Relaxed structures: Fm-3m ThO2(111) on R-3m RbHoS2(0001)

2 cells of ThO2(111) on 2 of RbHoS2(0001), with [10-1] along [11-20]; the film is strained by +1.8% and +1.8% in the plane and −2.0% along its normal. The learned potential PET-MAD placed the film on the substrate, for up to three pairs of terminations. DFT then relaxed up to 6 Å on each side of the interface, with the rest of the substrate held and the rest of the film rigid, and the same atoms of each slab alone.

The interface (6 Ho, 24 O, 6 Rb, 12 S and 12 Th atoms), relaxed in r2SCAN+rVV10:
60
Lattice="-2.0112 3.4836 0 -6.0337 -3.4836 0 0 0 56" pbc="T T F"
Rb -4.047 -0.014 6.616
S -6.033 -1.158 8.695
S -2.02 -1.164 8.672
Ho -2.001 1.166 10.141
Ho -4.045 -2.333 10.179
S -4.012 0.009 11.655
S -0.016 -0.006 11.654
Rb -6.034 -1.161 13.968
Rb -2.011 -1.161 13.968
S -4.022 -2.322 16.306
S -2.011 1.161 16.306
Ho -4.022 0 17.77
Ho 0 0 17.77
S -6.034 -1.161 19.235
S -2.011 -1.161 19.235
Rb -4.022 -2.322 21.573
Rb -2.011 1.161 21.573
S -8.033 0.005 23.926
S -4.031 -0.007 23.929
Ho -6.051 -1.174 25.411
Ho -4.002 2.332 25.383
S -6.031 1.16 26.869
S -2.009 1.16 26.858
Rb -4.007 0.005 28.89
O -3.979 -0.001 32.098
O -7.988 0.007 32.207
Th -5.987 -1.16 32.856
Th -3.968 2.328 32.87
O -5.961 1.177 33.666
O -1.983 1.151 33.665
O -5.987 -1.161 35.187
O -3.967 2.328 35.206
Th -5.982 1.164 36
Th -1.96 1.164 36.003
O -7.99 0.005 36.785
O -3.975 0.001 36.782
O -5.982 1.165 38.403
O -1.96 1.165 38.403
Th -7.994 0.003 39.176
Th -3.971 0.003 39.176
O -5.983 -1.157 39.951
O -3.972 2.326 39.951
O -7.994 0.003 41.564
O -3.971 0.003 41.564
Th -5.983 -1.158 42.338
Th -3.971 2.325 42.338
O -5.983 1.165 43.113
O -1.96 1.165 43.113
O -5.982 -1.158 44.726
O -3.971 2.326 44.726
Th -5.982 1.164 45.514
Th -1.96 1.164 45.514
O -7.994 0.001 46.307
O -3.971 0.001 46.307
O -5.984 1.163 47.812
O -1.962 1.163 47.812
Th -7.991 -0.002 48.628
Th -3.968 -0.002 48.628
O -5.984 -1.158 49.308
O -3.972 2.325 49.308

The strained slab of Fm-3m ThO2(111) alone (24 O and 12 Th atoms), relaxed in r2SCAN+rVV10:
36
Lattice="-2.0112 3.4836 0 -6.0337 -3.4836 0 0 0 30.24" pbc="T T F"
O -7.992 0.002 6.516
O -3.97 0.003 6.516
Th -5.98 -1.159 7.231
Th -3.969 2.324 7.231
O -5.981 1.164 8.032
O -1.958 1.164 8.032
O -5.981 -1.159 9.563
O -3.97 2.324 9.563
Th -5.981 1.163 10.367
Th -1.958 1.163 10.367
O -7.992 0.002 11.149
O -3.97 0.002 11.149
O -5.981 1.163 12.768
O -1.958 1.163 12.768
Th -7.992 0.002 13.542
Th -3.97 0.002 13.542
O -5.981 -1.158 14.316
O -3.97 2.325 14.316
O -7.992 0.002 15.93
O -3.97 0.002 15.93
Th -5.981 -1.159 16.704
Th -3.97 2.324 16.704
O -5.981 1.164 17.478
O -1.959 1.164 17.478
O -5.981 -1.159 19.092
O -3.97 2.325 19.092
Th -5.981 1.163 19.879
Th -1.958 1.163 19.879
O -7.992 0 20.673
O -3.97 0 20.673
O -5.983 1.162 22.177
O -1.96 1.162 22.177
Th -7.989 -0.004 22.993
Th -3.967 -0.003 22.993
O -5.982 -1.159 23.673
O -3.971 2.324 23.673
